Relaxed structures: P63/mmc Hf(10-11) on I4mm Pb2ZrTiO6(100) [perovskite (110)]

5 cells of Hf(10-11) on 2 of Pb2ZrTiO6(100), with [1-543] along [011]; the film is strained by +4.2% and −0.8% in the plane and −1.2% along its normal. The learned potential PET-MAD placed the film on the substrate, for up to three pairs of terminations. DFT then relaxed up to 6 Å on each side of the interface, with the rest of the substrate held and the rest of the film rigid, and the same atoms of each slab alone.

The strained slab of P63/mmc Hf(10-11) alone (Hf50), relaxed in r2SCAN+rVV10:
50
Lattice="5.683 8.287 0 -5.683 8.287 0 0 0 23.04" pbc="T T F"
Hf -0.521 1.144 6.606
Hf -0.522 4.459 6.607
Hf -0.521 7.774 6.607
Hf -0.521 11.089 6.607
Hf -0.522 14.403 6.607
Hf 2.628 4.455 7.038
Hf -3.055 6.115 7.039
Hf 2.628 7.773 7.04
Hf -3.054 9.428 7.04
Hf 2.629 11.084 7.039
Hf 0.724 2.801 8.883
Hf 0.724 6.116 8.883
Hf -4.959 7.773 8.882
Hf 0.724 9.431 8.882
Hf 0.725 12.746 8.883
Hf -1.831 4.457 9.354
Hf 3.852 6.114 9.354
Hf -1.831 7.771 9.354
Hf 3.852 9.429 9.354
Hf -1.831 11.087 9.354
Hf 2.074 4.456 11.294
Hf -3.608 6.114 11.294
Hf 2.074 7.771 11.294
Hf -3.608 9.429 11.294
Hf 2.074 11.086 11.294
Hf -0.517 2.8 11.745
Hf -0.517 6.115 11.745
Hf 5.166 7.773 11.745
Hf -0.517 9.43 11.745
Hf -0.517 12.745 11.745
Hf -2.332 4.455 13.673
Hf 3.351 6.113 13.673
Hf -2.332 7.77 13.673
Hf 3.351 9.428 13.673
Hf -2.332 11.085 13.673
Hf 0.778 1.148 14.191
Hf 0.778 4.463 14.191
Hf 0.778 7.778 14.191
Hf 0.778 11.092 14.191
Hf 0.778 14.407 14.191
Hf -1.153 2.797 15.983
Hf -1.153 6.111 15.983
Hf 4.53 7.769 15.983
Hf -1.153 9.426 15.983
Hf -1.153 12.741 15.983
Hf 1.996 6.111 16.411
Hf -3.687 7.769 16.411
Hf 1.996 9.426 16.411
Hf -3.687 11.084 16.411
Hf 1.996 12.741 16.411
